Relaxed structures from a DFT study of the aqueous cleavage of the Ti-O bond of Ti(OH)2F-OTi(OH)3 (a cluster model of TiO2) by HCl; 3 further explicit waters, its parts already together

They can include metastable forms and fragments. Learned potentials proposed many of the starting structures.

The reactants' complex (1 Cl, 1 F, 12 H, 9 O and 2 Ti atoms, singlet), relaxed in B3LYP-D4 in a continuum of water:
25
pbc="F F F"
O 3.335 1.227 -1.493
Ti 1.942 0.269 -0.853
O 2.316 -0.504 0.71
O 1.465 -1.066 -2.032
O 0.503 1.407 -0.603
Ti -1.098 1.503 0.138
O -1.556 -0.425 0.557
O -0.805 1.812 1.876
F -1.911 3.078 -0.273
Cl 1.533 0.589 3.462
O -2.226 0.843 -1.622
O -1.196 -1.631 -1.783
O -0.607 -1.548 2.69
H 4.216 1.313 -1.094
H 2.113 -0.14 1.616
H 1.752 -1.053 -2.961
H -1.463 -1.071 -0.195
H -0.055 1.449 2.421
H -0.224 -1.55 -1.946
H -1.268 -1.619 3.397
H -1.963 -0.051 -1.953
H -1.478 -2.493 -2.122
H -2.21 1.448 -2.381
H -1.197 -0.855 1.404
H 0.081 -0.933 3.041

The products' complex (1 Cl, 1 F, 12 H, 9 O and 2 Ti atoms, singlet), relaxed in B3LYP-D4 in a continuum of water:
25
pbc="F F F"
O 0.7 3.016 2.245
Ti 0.926 1.475 1.307
O 2.478 0.701 1.779
O -0.406 0.248 1.643
O 0.909 1.805 -0.499
Ti 1.494 -1.911 -0.948
O 1.832 -3.4 -1.518
O -0.263 -1.536 -2.008
F 2.72 -1.618 0.448
Cl 2.606 -0.346 -2.342
O -1.418 0.734 -1.602
O 0.11 -2.102 0.607
O -2.957 0.608 0.737
H -0.112 -1.222 1.056
H 2.684 -0.171 1.361
H -1.35 0.422 1.397
H -3.571 -0.129 0.889
H -0.757 -0.653 -1.858
H -0.006 3.665 2.091
H -0.738 -2.517 0.381
H -0.652 1.231 -1.234
H 1.518 1.326 -1.098
H -0.25 -1.7 -2.964
H -2.046 0.669 -0.85
H -3.451 1.406 0.983

An intermediate (1 Cl, 1 F, 12 H, 9 O and 2 Ti atoms, singlet), relaxed in B3LYP-D4 in a continuum of water:
25
pbc="F F F"
O 2.445 0.923 0.704
Ti 1.781 -0.616 0.035
O 3.169 -1.661 -0.51
O 0.739 -1.413 1.299
O 0.661 -0.238 -1.373
Ti -0.979 0.275 -1.865
O -2.126 0.487 -0.52
O -0.385 2.334 -1.522
F -1.354 0.931 -3.53
Cl -1.686 -1.902 -2.526
O -1.123 0.493 1.955
O -0.995 -3.245 0.381
O 0.326 2.614 1.042
H -1.219 -2.905 -0.509
H 3.123 -2.622 -0.64
H 0.13 -2.15 1.004
H -1.851 0.472 0.443
H -0.109 2.514 -0.579
H 1.8 1.652 0.893
H -1.637 0.335 2.761
H -0.463 -0.24 1.885
H -0.606 -4.119 0.22
H 0.347 2.642 -2.082
H -0.256 1.979 1.527
H 0.268 3.461 1.509

An intermediate (1 Cl, 1 F, 12 H, 9 O and 2 Ti atoms, singlet), relaxed in B3LYP-D4 in a continuum of water:
25
pbc="F F F"
O 2.622 2.36 -0.709
Ti 1.611 1.041 -0.001
O 2.569 -0.114 0.94
O 0.295 1.79 0.989
O 0.724 0.068 -1.409
Ti -0.53 -1.556 -1.278
O -1.885 -0.085 -1.89
O -0.643 -1.702 0.367
F 0.862 -2.622 -1.834
Cl -2.162 -3.043 -2.117
O -1.13 0.058 2.421
O 1.53 -2.315 1.928
O -1.82 2.262 -0.761
H 3.587 2.309 -0.816
H 2.233 -0.953 1.391
H -0.241 1.211 1.612
H -1.855 0.84 -1.475
H 0.686 -2.209 1.426
H 1.282 -2.246 2.863
H -2.069 0.294 2.473
H -1.074 -0.632 1.719
H -2.817 -0.326 -2.008
H 0.882 0.379 -2.318
H -1.064 2.219 -0.129
H -1.593 2.971 -1.383

A reactant or product on its own (1 Cl, 1 F, 2 H, 2 O and 1 Ti atoms, singlet), relaxed in B3LYP-D4 in a continuum of water:
7
pbc="F F F"
O -0.434 0.492 -1.422
Ti 0.501 0.112 0.039
O -0.539 -0.011 1.472
F 1.749 1.364 0.311
Cl 1.519 -1.875 -0.273
H -1.325 0.193 -1.679
H -1.472 -0.277 1.553
